Relaxed structures: amorphous As33Ga12Se31Te24

A learned potential made each cell by melting and quenching, and DFT then relaxed it at 0 K.

A cell of the glass, with its volume free (As32Ga12Se30Te23), relaxed in r2SCAN+rVV10:
97
Lattice="14.267 0 0 0 14.267 0 0 0 14.267" pbc="T T T"
Se 1.904 10.155 0.084
Se 11.276 6.417 0.376
Se 5.492 9.732 0.492
As 0.453 6.618 0.568
As 14.205 9.048 0.95
Ga 11.969 11.158 0.888
As 6.161 11.988 0.984
Se 3.014 13.449 0.953
Te 8.234 1.349 1.054
Se 7.33 6.275 1.059
As 13.599 12.899 1.616
As 8.634 12.028 1.674
As 10.427 4.773 1.882
As 1.551 11.784 1.887
As 8.973 9.593 2.026
As 12.252 1.663 2.233
Se 12.646 4.02 2.563
As 5.085 4.762 2.831
Se 1.482 6.463 2.796
Se 11.214 9.928 2.809
As 9.859 1.78 3.049
Te 2.832 3.359 3.233
As 2.271 8.696 3.194
Se 9.793 6.35 3.624
Se 6.692 3.383 3.837
As 4.638 8.475 3.918
Se 13.162 12.444 4.024
Se 4.302 11.639 4.201
Te 3.904 1.111 4.337
Te 9.881 13.706 4.41
Te 7.16 14.01 4.351
Te 7.898 9.433 4.452
As 1.012 13.521 4.521
Ga 8.137 5.054 4.805
As 4.585 6.226 4.863
Ga 6.555 11.617 5.121
As 0.528 1.615 5.277
As 1.527 9.2 5.521
As 11.515 4.784 5.71
As 3.931 9.873 5.86
Se 6.579 6.513 6.032
Se 10.38 10.497 6.299
Te 12.486 1.238 6.41
Se 9.403 3.957 6.51
Te 2.032 7.031 6.941
Te 12.045 7.049 6.917
Te 3.974 1.906 6.968
Te 1.636 12.766 6.97
As 12.945 3.631 7.432
Te 12.508 11.483 7.435
As 1.485 1.091 7.51
Se 6.576 11.327 7.514
As 7.264 0.963 7.709
Ga 8.901 11.62 7.777
Te 9.658 14.19 7.771
Te 4.201 7.829 8.418
Se 8.545 7.326 8.932
Te 5.831 4.201 9.144
Ga 10.914 6.234 9.086
As 8.034 2.817 9.236
Te 11.384 3.644 9.504
Se 2.22 4.802 9.672
As 6.924 13.793 9.713
Te 0.209 8.347 9.959
As 12.144 11.16 10.018
Te 4.324 13.694 9.972
Se 9.677 11.144 10.137
Te 2.719 9.392 10.256
Ga 7.265 5.939 10.442
Ga 9.641 8.723 10.611
Se 5.976 10.378 10.742
Te 12.903 13.654 10.675
As 2.389 2.821 10.921
Se 11.582 7.447 11.019
As 7.477 1.461 11.23
Ga 0.903 6.143 11.198
Se 9.721 0.638 11.356
As 0.078 2.487 11.785
Se 5.502 6.855 11.881
As 4.634 11.988 11.948
Se 13.501 4.683 12.226
Se 8.6 4.817 12.15
Te 0.318 12.432 12.627
Ga 6.391 9.022 12.667
Se 8.8 8.908 12.874
Se 6.424 13.122 13.14
As 2.246 14.261 13.056
As 2.796 3.682 13.219
Te 2.488 6.957 13.241
Ga 6.465 5.154 13.441
Se 12.706 9.606 13.451
Ga 10.023 0.369 13.736
Ga 9.107 6.666 13.758
Te 5.193 2.914 13.856
Se 10.019 12.137 13.934
As 1.084 1.995 13.992
Se 12.035 1.579 14.125

A cell of the glass, with its volume free (As34Ga12Se32Te25), relaxed in r2SCAN+rVV10:
103
Lattice="14.5489 0 0 0 14.5489 0 0 0 14.5489" pbc="T T T"
Se 11.207 0.749 0.01
Te 7.545 4.877 0.086
Te 2.811 0.009 0.225
Te 9.973 8.131 0.326
Ga 4.388 9.768 0.513
Ga 13.001 13.667 0.52
As 0.217 2.695 0.639
As 14 5.051 0.612
As 1.008 8.401 0.553
Se 12.015 11.614 1.145
Se 2.167 10.378 1.321
Te 8.245 1.892 1.561
As 9.489 5.905 1.635
As 5.684 1.514 1.879
Te 6.269 13.536 1.999
Se 13.786 8.377 2.184
Se 6.121 9.939 2.196
As 3.729 12.998 2.183
Se 14.351 0.015 2.339
As 6.166 7.56 2.404
Se 2.142 5.648 2.846
Te 12.812 4.559 3.31
As 2.101 3.32 3.421
Se 8.275 7.074 3.443
Se 10.919 0.367 3.538
Ga 14.533 6.506 3.497
Te 14.475 12.452 3.747
Se 3.053 14.517 3.966
Ga 8.891 1.52 4.089
Te 11.612 9.563 4.151
As 2.371 8.724 4.278
Te 5.589 3.827 4.545
Te 14.446 2.949 4.849
As 4.853 11.317 5.132
Te 9.56 3.861 5.175
Se 4.351 7.837 5.255
Se 7.398 0.077 5.451
As 4.667 13.788 5.536
As 12.046 0.656 5.601
As 3.342 3.143 5.66
Te 9.317 9.883 5.729
As 2.5 10.772 5.746
As 12.932 12.89 5.821
Te 0.449 7.526 5.956
As 13.462 9.731 6.039
Ga 7.248 4.355 6.456
Se 2.698 5.144 6.804
As 1.274 0.718 6.927
Se 10.25 0.209 7.204
Se 7.294 6.621 7.186
Te 10.996 7.027 7.17
As 3.594 9.107 7.276
Ga 9.933 2.575 7.429
As 12.894 5.004 7.435
Te 5.609 10.714 7.641
As 3.253 13.874 7.617
Ga 6.939 0.757 7.74
Se 14.404 13.408 7.654
Te 10.557 11.018 7.891
As 12.378 9.12 8.218
Se 4.56 1.222 8.443
Se 7.71 2.948 8.466
Se 11.826 3.292 8.664
Ga 1.764 4.112 8.753
As 9.056 6.244 8.883
Se 0.964 1.864 8.991
Te 7.733 13.353 9.232
Se 14.344 5.662 9.282
As 4.949 5.714 9.395
Te 1.006 10.86 9.445
As 8.498 8.571 9.6
Te 4.749 8.307 10.192
Te 11.345 13.801 10.523
Se 3.286 4.505 10.59
Te 3.274 13.058 10.56
As 4.639 0.821 10.931
Se 10.253 9.292 10.998
Se 6.725 5.399 11.083
Se 10.881 5.483 11.233
Ga 13.203 4.686 11.338
As 6.989 7.766 11.448
Se 13.279 2.318 11.477
As 6.743 14.153 11.533
As 12.584 11.874 11.733
Te 1.812 9.679 11.797
Se 8.18 1.469 12.067
Se 13.372 7.813 12.234
Ga 10.983 7.517 12.492
Ga 9.915 14.421 12.645
Se 0.662 5.302 12.802
Te 14.356 13.457 12.839
As 2.853 12.088 13.036
As 1.577 3.04 13.135
As 14.23 9.685 13.424
Se 5.111 11.372 13.428
Se 8.98 12.381 13.487
As 10.972 11.095 13.608
Ga 12.734 2.441 13.784
As 4.962 1.38 14.021
Te 4.205 7.332 14.023
Se 11.786 4.634 14.338
Te 3.868 3.755 14.356
As 6.781 7.371 14.497

A cell of the glass, with its volume free (As32Ga12Se30Te23), relaxed in r2SCAN+rVV10:
97
Lattice="14.2159 0 0 0 14.2159 0 0 0 14.2159" pbc="T T T"
As 11.96 7.902 0.061
Se 9.4 5.483 0.186
Se 13.514 6.15 0.195
Se 5.895 6.993 0.28
Se 5.145 10.583 0.409
As 3.247 11.978 0.362
As 8.489 12.977 0.608
Te 12.403 2.612 0.759
As 7.923 2.395 0.906
Se 2.709 4.604 0.976
Ga 5.052 4.789 1.245
Se 6.849 0.312 1.479
Te 2.253 7.85 1.524
Te 1.503 10.494 1.79
As 10.376 13.317 2.216
As 7.768 11.289 2.376
Se 9.688 9.783 2.493
Te 10.538 1.632 2.931
Se 6.323 4.334 3.186
Te 11.328 6.419 3.652
Te 0.641 1.361 3.793
Se 4.443 0.882 3.86
Te 4.874 8.163 3.869
Te 12.771 11.651 4.097
As 8.899 12.675 4.133
Te 13.288 3.494 4.649
Se 2.826 4.634 4.646
As 10.303 10.714 4.688
Ga 5.104 5.638 4.782
As 9.193 5.577 4.923
Te 0.624 7.801 4.969
Ga 2.798 2.166 5.069
Se 2.628 11.961 5.208
Te 8.758 1.553 5.392
Te 6.846 9.425 5.405
As 5.876 0.031 5.535
As 12.293 7.995 5.549
As 12.557 13.819 5.629
As 10.256 3.653 6.138
Ga 1.647 5.829 6.391
As 3.341 9.185 6.574
As 0.731 11.204 6.636
As 4.427 12.462 6.728
As 5.458 2.095 6.984
As 14.087 2.72 7.071
As 9.418 6.831 7.094
Se 10.856 12.726 7.056
As 0.383 13.663 7.075
As 11.855 6.34 7.349
Se 3.12 1.788 7.424
Te 5.817 5.691 7.353
As 5.447 10.253 7.425
As 9.285 0.229 7.747
Se 7.631 12.709 7.763
Se 0.379 4.798 8.132
Te 3.43 6.993 8.077
Te 8.775 4.466 8.158
Se 12.455 9.831 8.209
Se 12.153 1.995 8.303
Se 2.035 10.233 8.405
As 13.181 14.024 9.128
Te 8.998 9.508 9.22
Te 3.689 13 9.205
Te 6.439 1.897 9.406
As 11.884 7.799 9.393
Ga 6.269 13.503 9.655
As 12.483 11.29 10.103
Se 0.9 0.637 10.266
Te 0.115 7.539 10.502
As 10.004 11.652 10.494
Se 7.785 6.052 10.95
Se 5.218 8.923 10.991
Ga 7.583 8.448 11.095
Se 11.437 4.716 11.346
Se 1.042 3.971 11.445
Se 4.343 5.142 11.391
Te 11.418 0.063 11.558
Se 6.96 12.544 11.714
As 13.914 1.988 11.849
Ga 13.577 5.592 12.081
Se 2.928 11.915 12.126
Ga 5.165 11.061 12.24
Te 12.816 9.79 12.454
Ga 4.364 7.205 12.593
As 10.284 6.98 12.655
Se 3.271 1.419 12.877
Ga 3.038 3.857 12.931
As 10.427 11.112 12.911
Se 9.047 1.735 13.066
Ga 7.202 5.438 13.155
Se 2.238 8.078 13.204
Ga 10.58 3.569 13.292
Te 8.655 9.192 13.443
Se 6.102 3.336 13.702
As 1.108 1.483 13.861
As 11.923 0.061 14.104
Te 0.129 13.275 14.149

A cell of the glass, with its volume free (As34Ga12Se32Te25), relaxed in r2SCAN+rVV10:
103
Lattice="14.5441 0 0 0 14.5441 0 0 0 14.5441" pbc="T T T"
As 0.821 12.666 0.039
Te 4.023 13.363 0.072
Se 3.336 4.05 0.172
As 10.761 6.429 0.214
Se 12.979 12.443 0.217
Te 7.037 5.71 0.283
Se 1.387 10.342 0.312
Te 9.405 10.801 0.517
Ga 12.093 0.064 0.814
Te 12.642 8.346 0.789
Ga 3.689 10.837 0.938
Se 13.726 4.445 1.113
Se 9.884 13.957 1.485
Ga 1.603 4.55 1.668
Te 1.7 7.22 1.745
Se 10.182 3.406 2.112
As 10.99 9.871 2.203
Ga 0.868 1.092 2.298
Te 6.848 1.876 2.271
As 6.685 10.872 2.706
Ga 12.478 3.194 2.846
As 9.326 1.323 2.924
As 9.38 7.912 2.911
Se 13.084 0.846 2.972
As 13.78 7.323 3.057
Se 2.016 13.722 3.144
As 5.673 14.251 3.324
Se 2.04 2.981 3.439
Se 7.79 5.841 3.476
Te 4.176 10.511 3.495
As 6.035 7.485 3.812
Se 7.445 12.768 4.038
Se 14.14 9.413 4.14
As 7.733 9.244 4.279
Se 10.887 7.252 4.65
Se 10.784 11.348 4.767
Se 12.944 4.302 4.893
Se 1.766 6.374 5.051
Ga 0.754 4.124 5.181
Ga 11.987 9.314 5.291
As 1.727 0.05 5.373
Se 5.239 0.789 5.43
Se 10.36 14.44 5.58
Se 4.822 4.38 5.742
Te 0.263 12.46 5.799
Te 8.869 3.545 5.896
As 3.822 13.519 6.134
As 5.242 7.279 6.272
Te 5.677 9.93 6.812
As 11.11 12.489 6.832
As 2.54 6.887 7.227
As 9.712 1.406 7.341
Ga 6.671 4.299 7.309
Te 1.444 3.12 7.46
As 10.642 4.806 7.489
As 11.851 2.622 7.685
Se 7.048 6.627 7.732
Se 12.07 9.363 7.702
As 3.507 4.625 7.807
As 14.443 9.19 7.855
Te 8.558 12.144 7.867
Te 14.436 6.442 8.244
Te 0.201 12.397 8.557
Te 3.758 14.282 8.646
Se 6.168 2.822 9.191
As 5.02 10.507 9.24
As 2.804 11.908 9.159
Te 8.587 9.886 9.439
Te 9.318 5.101 9.776
As 8.734 13.932 9.918
Te 12.295 14.218 9.981
As 8.693 2.504 10.076
Se 4.142 8.578 10.191
Se 0.086 9.497 10.227
Te 11.67 2.366 10.317
As 10.717 11.078 10.487
As 6.479 13.356 10.731
Te 1.25 1.667 10.831
Se 3.245 5.231 10.812
As 14.371 7.155 10.795
As 11.843 7.269 10.887
Ga 5.214 3.909 11.273
As 3.14 12.203 11.646
As 9.67 12.808 11.925
As 14.169 0.044 11.989
Se 0.161 3.8 11.968
Te 6.836 5.861 12.011
As 0.693 12.346 12.124
As 2.978 9.636 12.174
Ga 6.593 0.738 12.306
Se 4.587 1.932 12.423
Se 8.474 2.245 12.421
Te 11.503 9.422 12.353
As 7.409 11.773 12.415
Se 11.6 5.613 12.685
Ga 2.171 5.013 12.927
Se 11.77 1.758 13.705
Se 1.051 7.054 13.768
Te 4.938 9.216 13.867
Ga 13.904 2.679 13.989
Te 8.668 7.942 14.131
Te 6.825 13.497 14.437
Se 1.155 1.194 14.497

A cell of the glass, with its volume free (As32Ga12Se30Te23), relaxed in r2SCAN+rVV10:
97
Lattice="14.1125 0 0 0 14.1125 0 0 0 14.1125" pbc="T T T"
As 8.039 0.895 0.139
As 6.758 3.933 0.349
Se 4.544 3.036 0.504
As 7.868 12.575 0.698
As 5.983 6.218 0.939
Se 12.531 12.511 1.2
Se 5.427 13.122 1.223
As 0.329 7.301 1.426
Se 2.462 11.002 1.588
As 2.79 6.979 1.683
Se 9.7 1.272 1.857
Te 9.518 8.479 1.969
Ga 4.798 1.237 2.07
Te 13.997 3.187 2.188
As 13.503 10.548 2.278
Te 2.279 0.791 2.392
Se 5.945 9.61 2.488
Ga 3.523 9.168 2.679
As 13.383 5.619 2.942
Te 9.618 4.319 3.067
As 2.873 4.906 3.061
Ga 5.936 11.968 3.302
Ga 2.337 12.568 3.406
Te 11.615 9.255 3.74
Ga 8.348 0.615 3.792
Se 6.237 1.852 3.946
Se 8.155 12.377 4.081
Se 4.917 5.293 4.26
As 11.277 2.801 4.447
Te 0.029 11.765 4.522
As 1.061 5.537 4.664
As 0.784 8.018 4.75
Te 10.104 6.337 5.046
Se 3.023 8.944 5.018
Se 4.241 12.383 5.018
As 11.868 13.688 4.976
Ga 4.866 0.622 5.647
Se 9.779 1.275 5.67
Te 6.053 8.232 5.912
Te 8.541 9.356 5.946
Se 2.975 2.07 6.028
As 11.911 4.636 6.143
Ga 4.228 4.051 6.253
Se 13.345 0.793 6.373
As 10.911 11.784 6.36
Te 7.849 5.189 6.5
Te 13.728 7.96 7.091
As 7.093 12.178 7.253
Se 3.346 6.089 7.39
Se 6.329 0.337 7.508
Se 12.694 11.305 7.877
Se 5.991 3.668 7.974
Se 0.32 3.967 8.038
Te 10.54 3.839 8.245
Se 2.99 9.358 8.202
Ga 5.379 9.121 8.342
Te 9.462 12.789 8.263
Ga 13.632 13.468 8.302
Ga 1.119 6.242 8.372
Te 2.282 13.368 8.388
Te 9.714 8.413 8.49
As 8.441 6.182 8.949
Ga 4.636 5.237 9.27
Se 6.212 11.155 9.279
As 2.879 11.082 9.802
Te 12.776 4.407 9.921
As 4.428 1.827 10.032
Te 6.162 7.233 10.11
Se 0.54 10.57 10.117
Te 12.735 0.263 10.591
Se 1.773 6.779 10.636
As 0.412 2.156 10.734
Se 7.694 0.314 10.769
As 2.442 0.442 10.784
Se 3.471 3.882 10.893
Se 10.666 7.243 10.959
Te 11.229 11.309 11.49
Te 9.4 3.432 11.833
As 13.965 7.826 11.752
As 5.941 1.446 12.003
As 6.828 3.827 11.969
As 9.68 9.123 12.013
As 9.496 0.796 12.259
As 0.205 11.614 12.267
Te 2.753 12.778 12.669
Te 4.09 8.939 12.829
Se 7.246 11.374 12.853
Se 0.687 2.513 13.114
As 0.267 6.008 13.433
Se 0.605 9.469 13.388
Te 11.895 5.238 13.506
As 3.906 6.456 13.614
Se 7.611 7.502 13.851
As 12.605 2.744 14.093
As 11.1 9.17 14.095
Ga 6.275 9.543 14.094
As 10.674 11.613 14.073

A cell of the glass, with its volume free (As34Ga12Se32Te25), relaxed in r2SCAN+rVV10:
103
Lattice="14.5483 0 0 0 14.5483 0 0 0 14.5483" pbc="T T T"
Te 7.48 1.384 0.337
Te 9.062 13.63 0.257
Ga 0.84 1.563 0.622
Se 1.886 10.83 0.68
As 12.708 14.155 0.697
Se 10.437 9.574 0.907
Se 2.168 3.427 1.122
Ga 8.572 8.052 1.066
Ga 2.247 13.114 1.242
As 6.122 11.376 1.988
Se 4.256 13.975 2.241
As 10.411 3.127 2.402
Se 9.536 6.32 2.434
As 4.721 6.408 2.398
Te 13.512 4.982 2.45
Te 0.23 14.299 2.538
Te 5.967 3.983 2.697
Ga 11.05 8.153 2.735
Se 7.346 9.35 2.832
Te 8.098 12.963 2.764
Te 13.719 7.774 2.995
Te 10.871 0.689 3.348
As 8.223 2.561 3.469
Se 3.754 9.526 3.5
As 11.363 11.547 3.93
As 5.579 8.073 4.02
Se 3.127 5.978 4.135
As 11.501 4.478 4.185
Te 13.945 10.912 4.329
Ga 3.897 14.479 4.589
As 13.436 3.021 4.679
Ga 4.187 3.872 4.688
Te 2.361 2.082 4.882
Te 10.376 9.382 4.997
Se 6.044 0.694 5.424
Ga 4.245 10.913 5.404
As 13.389 8.685 5.618
Se 6.606 11.374 5.575
Te 8.962 3.525 5.825
As 10.464 0.751 5.936
Se 2.812 12.757 5.896
As 14.525 4.891 5.968
Te 8.092 6.213 6.058
Te 10.741 12.708 6.238
Se 1.186 8.285 6.33
Te 14.299 14.382 6.656
Se 12.619 1.74 6.833
Se 4.84 4.095 7.137
Ga 5.281 1.626 7.444
Te 12.483 5.729 7.446
Te 3.953 9.221 7.57
As 6.14 12.452 7.661
As 1.423 10.103 7.901
As 7.126 4.612 7.954
Te 1.023 3.759 8.114
Te 7.4 8.775 8.069
As 9.443 10.306 8.548
Se 3.244 0.934 8.6
As 8.452 12.629 8.551
Te 12.833 9.085 8.739
As 13.614 13.331 9.042
Se 7.002 1.512 9.179
As 5.671 10.478 9.154
Se 11.302 14.08 9.239
Se 10.266 3.024 9.44
As 14.205 5.571 9.459
As 0.682 8.514 9.664
Te 6.78 5.885 10.277
Se 10.391 6.912 10.304
Se 0.107 0.428 10.412
As 3.931 2.492 10.378
Te 4.338 13.54 10.625
As 4.401 5.061 10.736
As 12.604 10.869 10.695
As 11.414 1.398 10.806
As 8.72 10.049 10.919
Se 7.983 12.334 10.95
Ga 10.739 4.694 11.075
As 5.835 1.069 11.199
Se 13.214 4.155 11.257
Se 1.678 11.671 11.252
Se 1.874 2.73 11.525
As 0.075 9.819 11.751
Se 9.468 0.53 11.974
As 10.784 10.199 12.269
Ga 0.507 13.594 12.337
Se 4.126 8.918 12.378
As 8.315 2.562 12.643
As 10.544 7.738 12.601
Se 4.936 4.457 12.962
Te 1.473 6.467 13.02
Se 12.918 7.682 13.062
Ga 3.049 10.916 13.182
Ga 2.587 4.136 13.444
As 13.663 5.419 13.359
Te 5.009 12.734 13.376
Te 10.032 4.317 13.55
Se 13.174 12.637 13.46
Se 2.182 0.048 13.765
Se 7.135 7.359 13.854
As 6.772 10.915 14.148
Se 13.144 1.797 14.346
As 5.323 8.842 14.454
